Relaxed structures from a DFT study of interstitial H near the interface of pseudomorphic Al0.25Ga0.75N on GaN(0001)

They can include metastable forms and reference structures, such as a clean host or a free molecule. Learned potentials proposed many of the starting structures, and made any amorphous part.

A periodic cell (Al40Ga280HN320, net moment 1 μB), relaxed in HSE06:
641
Lattice="12.7344 11.0283 0 -12.7344 11.0283 0 0 0 25.7721" pbc="T T T"
N -0.001 1.84 0.712
N -4.778 4.594 0.712
N -1.591 4.594 0.712
N 1.589 4.594 0.712
N 4.776 4.594 0.713
N -6.368 7.352 0.668
N -3.185 7.354 0.712
N -0.001 7.352 0.668
N 3.182 7.355 0.712
N 6.365 7.353 0.67
N -11.142 10.108 0.712
N -7.962 10.107 0.714
N -4.775 10.107 0.714
N -1.595 10.107 0.714
N 1.592 10.108 0.712
N 4.772 10.108 0.712
N 7.96 10.108 0.712
N 11.14 10.108 0.712
N -9.553 12.867 0.669
N -6.369 12.868 0.713
N -3.184 12.866 0.669
N 0 12.869 0.714
N 3.183 12.866 0.668
N 6.366 12.869 0.712
N 9.55 12.866 0.668
N -4.778 15.623 0.713
N -1.59 15.623 0.714
N 1.589 15.622 0.712
N 4.776 15.622 0.712
N -3.184 18.383 0.714
N -0.001 18.381 0.668
N 3.182 18.382 0.712
Ga -3.185 3.671 1.336
Ga -0.001 3.676 1.349
Ga 3.182 3.671 1.337
Ga -4.781 6.436 1.336
Ga -1.588 6.436 1.336
Ga 1.586 6.436 1.336
Ga 4.779 6.436 1.337
Ga -9.552 9.19 1.35
Ga -6.369 9.184 1.337
Ga -0.001 9.184 1.337
Ga 3.182 9.19 1.349
Ga 6.366 9.186 1.337
Ga 9.55 9.191 1.35
Ga -11.14 11.95 1.337
Ga -7.966 11.95 1.337
Ga -4.772 11.95 1.336
Ga -1.597 11.95 1.337
Ga 1.596 11.95 1.337
Ga 4.77 11.95 1.336
Ga 7.963 11.95 1.336
Ga 11.136 11.95 1.336
Ga -6.368 14.704 1.349
Ga -3.185 14.699 1.336
Ga 3.183 14.699 1.336
Ga 6.366 14.704 1.349
Ga -4.781 17.465 1.337
Ga -1.588 17.465 1.337
Ga 1.586 17.464 1.336
Ga 4.779 17.464 1.336
Ga -0.001 20.213 1.336
Ga -3.185 9.189 1.35
Ga 0 14.705 1.35
N -3.185 3.674 3.293
N -0.001 3.676 3.301
N 3.182 3.674 3.294
N -4.778 6.434 3.293
N -1.591 6.434 3.293
N 1.589 6.434 3.293
N 4.776 6.434 3.294
N -9.552 9.19 3.302
N -6.368 9.188 3.294
N -3.185 9.19 3.302
N -0.001 9.188 3.294
N 3.183 9.19 3.301
N 6.366 9.189 3.294
N 9.55 9.191 3.302
N -11.142 11.948 3.294
N -7.962 11.948 3.294
N -4.775 11.948 3.293
N -1.595 11.948 3.294
N 1.593 11.948 3.294
N 4.772 11.949 3.293
N 7.96 11.949 3.293
N 11.14 11.949 3.293
N -6.368 14.704 3.302
N -3.185 14.702 3.294
N -0.001 14.704 3.302
N 3.183 14.702 3.293
N 6.366 14.704 3.301
N -4.778 17.463 3.294
N -1.591 17.463 3.294
N 1.589 17.462 3.293
N 4.776 17.462 3.293
N -0.001 20.216 3.293
Ga -0.001 1.837 3.93
Ga -4.776 4.596 3.93
Ga -1.594 4.596 3.93
Ga 1.591 4.596 3.931
Ga 4.773 4.596 3.931
Ga -6.368 7.352 3.934
Ga -3.185 7.351 3.931
Ga -0.001 7.352 3.934
Ga 3.182 7.351 3.931
Ga 6.366 7.353 3.934
Ga -11.145 10.11 3.931
Ga -7.959 10.11 3.931
Ga -4.777 10.11 3.931
Ga -1.592 10.11 3.931
Ga 1.59 10.11 3.931
Ga 4.775 10.11 3.931
Ga 7.957 10.11 3.931
Ga 11.142 10.11 3.931
Ga -9.552 12.866 3.934
Ga -6.368 12.865 3.93
Ga -3.185 12.866 3.934
Ga -0.001 12.865 3.931
Ga 3.183 12.866 3.934
Ga 6.366 12.865 3.93
Ga 9.55 12.867 3.934
Ga -4.776 15.624 3.93
Ga -1.594 15.624 3.931
Ga 1.592 15.624 3.931
Ga 4.774 15.624 3.93
Ga -3.185 18.38 3.931
Ga -0.001 18.381 3.934
Ga 3.183 18.379 3.93
N -0.001 1.838 5.887
N -4.776 4.595 5.887
N -1.593 4.595 5.887
N 1.591 4.596 5.887
N 4.774 4.596 5.887
N -6.368 7.352 5.889
N -3.185 7.352 5.887
N -0.001 7.352 5.889
N 3.182 7.352 5.887
N 6.366 7.352 5.889
N -11.144 10.11 5.887
N -7.96 10.11 5.887
N -4.777 10.109 5.887
N -1.593 10.109 5.887
N 1.59 10.11 5.887
N 4.774 10.11 5.887
N 7.957 10.11 5.887
N 11.142 10.11 5.887
N -9.552 12.866 5.889
N -6.368 12.866 5.887
N -3.185 12.866 5.889
N -0.001 12.866 5.887
N 3.183 12.866 5.889
N 6.366 12.866 5.887
N 9.55 12.866 5.889
N -4.776 15.624 5.887
N -1.593 15.624 5.887
N 1.591 15.624 5.887
N 4.774 15.624 5.887
N -3.185 18.38 5.887
N -0.001 18.381 5.889
N 3.182 18.38 5.887
Ga -3.185 3.677 6.524
Ga -0.001 3.676 6.523
Ga 3.182 3.677 6.523
Ga -4.776 6.433 6.523
Ga -1.593 6.433 6.523
Ga 1.591 6.433 6.524
Ga 4.774 6.433 6.523
Ga -9.552 9.19 6.523
Ga -6.368 9.191 6.523
Ga -3.185 9.19 6.523
Ga -0.001 9.191 6.523
Ga 3.182 9.19 6.523
Ga 6.366 9.191 6.524
Ga 9.55 9.191 6.523
Ga -11.144 11.947 6.523
Ga -7.96 11.947 6.523
Ga -4.777 11.947 6.523
Ga -1.593 11.947 6.523
Ga 1.59 11.947 6.524
Ga 4.775 11.947 6.524
Ga 7.957 11.947 6.524
Ga 11.142 11.947 6.524
Ga -6.368 14.704 6.523
Ga -3.185 14.705 6.523
Ga -0.001 14.704 6.523
Ga 3.183 14.705 6.524
Ga 6.366 14.704 6.523
Ga -4.776 17.461 6.523
Ga -1.593 17.461 6.523
Ga 1.591 17.461 6.523
Ga 4.774 17.461 6.523
Ga -0.001 20.219 6.524
N -3.185 3.676 8.479
N -0.001 3.676 8.481
N 3.182 3.677 8.479
N -4.776 6.433 8.479
N -1.593 6.433 8.479
N 1.591 6.433 8.479
N 4.774 6.433 8.479
N -9.552 9.19 8.481
N -6.369 9.19 8.479
N -3.185 9.19 8.481
N -0.001 9.191 8.479
N 3.182 9.191 8.482
N 6.366 9.191 8.479
N 9.55 9.191 8.481
N -11.144 11.947 8.479
N -7.96 11.947 8.479
N -4.777 11.947 8.479
N -1.593 11.947 8.479
N 1.591 11.947 8.479
N 4.774 11.947 8.479
N 7.958 11.947 8.479
N 11.142 11.947 8.479
N -6.368 14.705 8.481
N -3.185 14.705 8.479
N -0.001 14.705 8.481
N 3.183 14.705 8.479
N 6.366 14.704 8.481
N -4.776 17.462 8.479
N -1.593 17.462 8.479
N 1.591 17.461 8.479
N 4.774 17.461 8.479
N -0.001 20.219 8.479
Ga -0.001 1.837 9.116
Ga -4.775 4.596 9.116
Ga -1.594 4.596 9.116
Ga 1.592 4.596 9.116
Ga 4.773 4.596 9.115
Ga -6.368 7.352 9.113
Ga -3.185 7.351 9.116
Ga -0.001 7.352 9.114
Ga 3.182 7.351 9.116
Ga 6.366 7.353 9.113
Ga -11.145 10.11 9.116
Ga -7.959 10.11 9.115
Ga -4.778 10.11 9.115
Ga -1.592 10.11 9.115
Ga 1.59 10.11 9.116
Ga 4.775 10.11 9.116
Ga 7.957 10.11 9.116
Ga 11.142 10.11 9.116
Ga -9.552 12.866 9.113
Ga -6.368 12.865 9.115
Ga -3.185 12.866 9.113
Ga -0.001 12.865 9.115
Ga 3.182 12.866 9.114
Ga 6.366 12.865 9.116
Ga 9.55 12.866 9.114
Ga -4.775 15.624 9.115
Ga -1.594 15.624 9.116
Ga 1.592 15.624 9.116
Ga 4.773 15.624 9.116
Ga -3.185 18.38 9.116
Ga -0.001 18.381 9.113
Ga 3.182 18.379 9.116
N -0.001 1.835 11.073
N -4.774 4.596 11.073
N -1.596 4.596 11.073
N 1.593 4.597 11.073
N 4.771 4.597 11.072
N -3.185 7.349 11.072
N -6.369 7.352 11.067
N -0.001 7.352 11.068
N 3.182 7.35 11.073
N 6.366 7.353 11.067
N -11.146 10.111 11.073
N -7.958 10.111 11.072
N -4.779 10.11 11.072
N -1.59 10.111 11.072
N 1.588 10.111 11.073
N 4.776 10.111 11.073
N 7.955 10.111 11.073
N 11.144 10.111 11.073
N -9.552 12.866 11.067
N -6.369 12.864 11.072
N -3.185 12.866 11.067
N -0.001 12.864 11.072
N 3.182 12.866 11.068
N 6.366 12.864 11.073
N 9.549 12.866 11.068
N -4.774 15.625 11.072
N -1.595 15.625 11.072
N 1.593 15.625 11.072
N 4.772 15.625 11.073
N -3.185 18.378 11.072
N -0.001 18.381 11.067
N 3.182 18.378 11.073
Ga -3.185 3.674 11.711
Ga -0.001 3.676 11.7
Ga 3.182 3.674 11.71
Ga -4.779 6.434 11.711
Ga -1.591 6.434 11.711
Ga 1.588 6.435 11.711
Ga 4.776 6.435 11.71
Ga -9.552 9.19 11.7
Ga -6.369 9.188 11.71
Ga -3.184 9.19 11.698
Ga -0.001 9.188 11.711
Ga 3.182 9.191 11.7
Ga 6.366 9.188 11.711
Ga 9.55 9.191 11.7
Ga -11.142 11.949 11.711
Ga -7.963 11.948 11.71
Ga -4.775 11.948 11.709
Ga -1.595 11.948 11.71
Ga 1.592 11.949 11.711
Ga 4.772 11.949 11.711
Ga 7.96 11.949 11.711
Ga 11.139 11.949 11.711
Ga -6.369 14.705 11.698
Ga -3.185 14.703 11.709
Ga -0.001 14.704 11.698
Ga 3.182 14.702 11.711
Ga 6.366 14.704 11.7
Ga -4.779 17.463 11.71
Ga -1.591 17.463 11.71
Ga 1.589 17.463 11.711
Ga 4.776 17.462 11.711
Ga -0.001 20.217 11.711
N -0.001 3.676 13.648
N -9.552 9.191 13.648
N -3.184 9.19 13.646
N 3.182 9.191 13.648
N 9.55 9.191 13.648
N -6.369 14.705 13.645
N 0 14.704 13.646
N 6.366 14.704 13.648
N -3.185 3.641 13.672
N 3.181 3.641 13.67
N -4.807 6.45 13.671
N -1.563 6.45 13.672
N 1.56 6.451 13.672
N 4.804 6.452 13.67
N -6.37 9.155 13.67
N -0.002 9.156 13.672
N 6.366 9.156 13.672
N -11.114 11.965 13.672
N -7.991 11.964 13.67
N -4.747 11.964 13.669
N -1.623 11.965 13.67
N 1.62 11.965 13.672
N 4.744 11.965 13.672
N 7.988 11.965 13.672
N 11.111 11.965 13.672
N -3.184 14.671 13.669
N 3.182 14.669 13.672
N -4.807 17.48 13.67
N -1.563 17.481 13.67
N 1.561 17.479 13.671
N 4.804 17.478 13.671
N -0.001 20.185 13.672
Ga -0.001 1.84 14.288
Ga -4.778 4.594 14.288
Ga -1.591 4.594 14.288
Ga 1.589 4.595 14.288
Ga 4.774 4.596 14.284
Al -6.369 7.352 14.273
Ga -3.185 7.354 14.287
Al -0.001 7.353 14.274
Ga 3.182 7.355 14.288
Al 6.366 7.353 14.274
Ga -11.142 10.109 14.288
Ga -7.962 10.109 14.288
Ga -4.775 10.106 14.284
Ga -1.595 10.109 14.289
Ga 1.592 10.109 14.289
Ga 4.772 10.108 14.289
Ga 7.959 10.108 14.288
Ga 11.14 10.108 14.288
Al -9.552 12.867 14.274
Ga -6.369 12.868 14.284
Al -3.184 12.866 14.27
Ga -0.002 12.869 14.289
Al 3.182 12.866 14.274
Ga 6.366 12.868 14.288
Al 9.549 12.866 14.274
Ga -4.778 15.624 14.284
Ga -1.589 15.624 14.284
Ga 1.589 15.623 14.288
Ga 4.776 15.622 14.288
Ga -3.185 18.382 14.288
Al -0.001 18.381 14.274
Ga 3.183 18.382 14.288
N -0.001 1.873 16.245
N -4.807 4.577 16.245
N -1.563 4.577 16.245
N 1.559 4.578 16.244
N 4.8 4.58 16.238
N -6.369 7.351 16.169
N -3.185 7.386 16.244
N -0.002 7.353 16.17
N 3.181 7.388 16.245
N 6.366 7.352 16.169
N -11.113 10.093 16.245
N -7.99 10.092 16.244
N -4.747 10.086 16.238
N -1.625 10.093 16.245
N 1.62 10.093 16.245
N 4.743 10.092 16.245
N 7.988 10.092 16.245
N 11.111 10.092 16.245
N -9.551 12.867 16.169
N -6.369 12.901 16.239
N -3.185 12.867 16.163
N -0.003 12.902 16.245
N 3.181 12.866 16.17
N 6.366 12.901 16.245
N 9.549 12.866 16.17
N -4.807 15.607 16.239
N -1.557 15.609 16.238
N 1.562 15.607 16.244
N 4.805 15.605 16.244
N -3.185 18.415 16.245
N 0 18.382 16.169
N 3.183 18.416 16.245
Ga -3.185 3.667 16.848
Al -0.001 3.676 16.844
Ga 3.182 3.669 16.847
Ga -4.784 6.437 16.848
Ga -1.586 6.437 16.848
Ga 1.583 6.438 16.848
Ga 4.78 6.438 16.847
Al -9.551 9.191 16.844
Ga -6.369 9.18 16.846
Al -3.185 9.188 16.843
Ga -0.003 9.183 16.849
Al 3.181 9.191 16.844
Ga 6.366 9.182 16.848
Al 9.55 9.191 16.844
Ga -4.77 11.946 16.834
Ga -11.136 11.952 16.848
Ga -7.966 11.952 16.847
Ga 1.596 11.952 16.849
Ga 4.766 11.952 16.848
Ga 7.965 11.951 16.848
Ga 11.134 11.952 16.848
Al -6.372 14.707 16.833
Ga -3.181 14.699 16.834
Al 0 14.706 16.843
Ga 3.183 14.696 16.848
Al 6.366 14.704 16.844
Ga -4.784 17.465 16.847
Ga -1.584 17.467 16.846
Ga 1.584 17.466 16.848
Ga 4.781 17.465 16.848
Ga 0 20.211 16.848
Ga -1.604 11.953 16.851
N -0.002 3.676 18.736
N -9.551 9.191 18.736
N -3.183 9.185 18.736
N 3.181 9.192 18.737
N 9.55 9.191 18.737
N -6.386 14.715 18.719
N 0.004 14.706 18.736
N 6.366 14.704 18.736
N -3.185 3.638 18.805
N 3.179 3.639 18.805
N -4.809 6.451 18.805
N -1.56 6.45 18.805
N 1.557 6.453 18.805
N 4.805 6.456 18.805
N -6.371 9.147 18.804
N -0.003 9.155 18.806
N 6.366 9.154 18.805
N -4.746 11.94 18.783
N -11.111 11.967 18.805
N -7.992 11.966 18.806
N -1.634 11.971 18.809
N 1.62 11.967 18.806
N 4.741 11.966 18.805
N 7.99 11.966 18.805
N 11.109 11.966 18.805
N -3.163 14.682 18.783
N 3.184 14.666 18.805
N -4.809 17.48 18.806
N -1.557 17.486 18.805
N 1.559 17.481 18.805
N 4.806 17.478 18.805
N 0 20.183 18.805
Ga -0.001 1.846 19.409
Ga -4.783 4.59 19.409
Ga -1.587 4.59 19.409
Ga 1.582 4.592 19.409
Ga 4.775 4.595 19.406
Al -6.369 7.349 19.408
Ga -3.184 7.357 19.409
Al -0.002 7.353 19.408
Ga 3.181 7.362 19.409
Al 6.366 7.352 19.408
Ga -11.136 10.106 19.41
Ga -7.966 10.105 19.409
Ga -4.771 10.096 19.405
Ga -1.603 10.109 19.409
Ga 1.595 10.107 19.41
Ga 4.767 10.106 19.409
Ga 7.965 10.105 19.409
Ga 11.135 10.106 19.409
Al -9.551 12.867 19.408
Ga -6.363 12.877 19.402
Al -3.202 12.877 19.408
Ga -0.006 12.875 19.409
Al 3.181 12.866 19.408
Ga 6.366 12.874 19.409
Al 9.549 12.866 19.408
Ga -4.782 15.614 19.402
Ga -1.578 15.626 19.405
Ga 1.587 15.62 19.409
Ga 4.782 15.618 19.409
Ga -3.184 18.388 19.409
Al 0.001 18.384 19.408
Ga 3.183 18.388 19.409
H -4.749 13.77 20.3
N -6.369 7.351 21.298
N 0 7.35 21.298
N 6.365 7.357 21.299
N -9.556 12.865 21.299
N -3.169 12.857 21.318
N 3.184 12.867 21.298
N 9.549 12.867 21.298
N -0.001 18.381 21.298
N -0.002 1.876 21.367
N -4.809 4.576 21.368
N -1.561 4.576 21.368
N 1.558 4.576 21.368
N 4.806 4.577 21.367
N -3.184 7.388 21.368
N 3.183 7.39 21.368
N -11.111 10.091 21.368
N -7.995 10.086 21.368
N -4.744 10.088 21.367
N -1.623 10.086 21.369
N 1.623 10.09 21.368
N 4.741 10.092 21.367
N 7.99 10.092 21.368
N 11.111 10.093 21.367
N -6.384 12.893 21.385
N 0.003 12.903 21.369
N 6.366 12.904 21.367
N -4.807 15.624 21.385
N -1.558 15.607 21.367
N 1.559 15.605 21.368
N 4.807 15.604 21.368
N -3.182 18.423 21.368
N 3.182 18.416 21.367
Ga -3.185 3.668 21.971
Al -0.001 3.676 21.972
Ga 3.182 3.667 21.971
Ga -4.784 6.437 21.971
Ga -1.585 6.437 21.971
Ga 1.584 6.437 21.971
Ga 4.782 6.439 21.971
Al -9.554 9.187 21.973
Ga -6.369 9.18 21.971
Al -3.184 9.188 21.973
Ga 0.001 9.178 21.971
Al 3.183 9.191 21.973
Ga 6.365 9.185 21.971
Al 9.551 9.194 21.973
Ga -7.982 11.942 21.978
Ga -4.77 11.942 21.982
Ga -1.584 11.942 21.98
Ga -11.14 11.951 21.972
Ga 1.602 11.951 21.971
Ga 4.767 11.953 21.971
Ga 7.965 11.952 21.971
Ga 11.133 11.953 21.971
Al -6.372 14.707 21.979
Ga -3.177 14.701 21.982
Al 0 14.704 21.973
Ga 3.183 14.696 21.971
Al 6.366 14.704 21.972
Ga -4.783 17.483 21.978
Ga -1.585 17.468 21.971
Ga 1.583 17.465 21.971
Ga 4.781 17.465 21.971
Ga -0.001 20.211 21.971
N -3.185 3.637 23.928
N 3.183 3.636 23.929
N -0.001 3.676 23.866
N -4.811 6.453 23.928
N -1.558 6.453 23.928
N 1.557 6.453 23.928
N 4.809 6.453 23.929
N 0 9.15 23.929
N -9.553 9.189 23.866
N -6.369 9.15 23.929
N -3.184 9.19 23.867
N 3.183 9.19 23.866
N 6.366 9.152 23.929
N 9.55 9.192 23.866
N -11.111 11.967 23.929
N -7.998 11.964 23.934
N -4.742 11.965 23.935
N -1.623 11.965 23.935
N 1.626 11.967 23.929
N 4.74 11.968 23.928
N 7.992 11.968 23.928
N 11.107 11.968 23.928
N -6.369 14.705 23.87
N -3.183 14.666 23.935
N -0.001 14.704 23.867
N 3.183 14.665 23.928
N 6.366 14.704 23.866
N -4.81 17.486 23.934
N -1.559 17.482 23.929
N 1.556 17.481 23.928
N 4.808 17.481 23.928
N -0.001 20.179 23.928
Ga -0.002 1.843 24.531
Ga -4.781 4.593 24.531
Ga -1.589 4.592 24.531
Ga 1.586 4.592 24.531
Ga 4.777 4.593 24.533
Al -6.369 7.351 24.54
Ga -3.184 7.356 24.531
Al -0.001 7.351 24.54
Ga 3.183 7.357 24.531
Al 6.365 7.354 24.543
Ga -11.14 10.107 24.531
Ga -7.966 10.104 24.534
Ga -4.772 10.104 24.534
Ga -1.596 10.104 24.534
Ga 1.595 10.107 24.531
Ga 4.77 10.108 24.531
Ga 7.962 10.107 24.531
Ga 11.137 10.108 24.531
Al -9.554 12.866 24.543
Ga -6.371 12.87 24.532
Al -3.183 12.865 24.542
Ga 0.002 12.872 24.534
Al 3.183 12.867 24.54
Ga 6.366 12.872 24.531
Al 9.549 12.867 24.54
Ga -4.781 15.623 24.532
Ga -1.586 15.622 24.534
Ga 1.587 15.621 24.531
Ga 4.779 15.621 24.531
Ga -3.183 18.388 24.534
Al -0.001 18.381 24.54
Ga 3.182 18.385 24.531
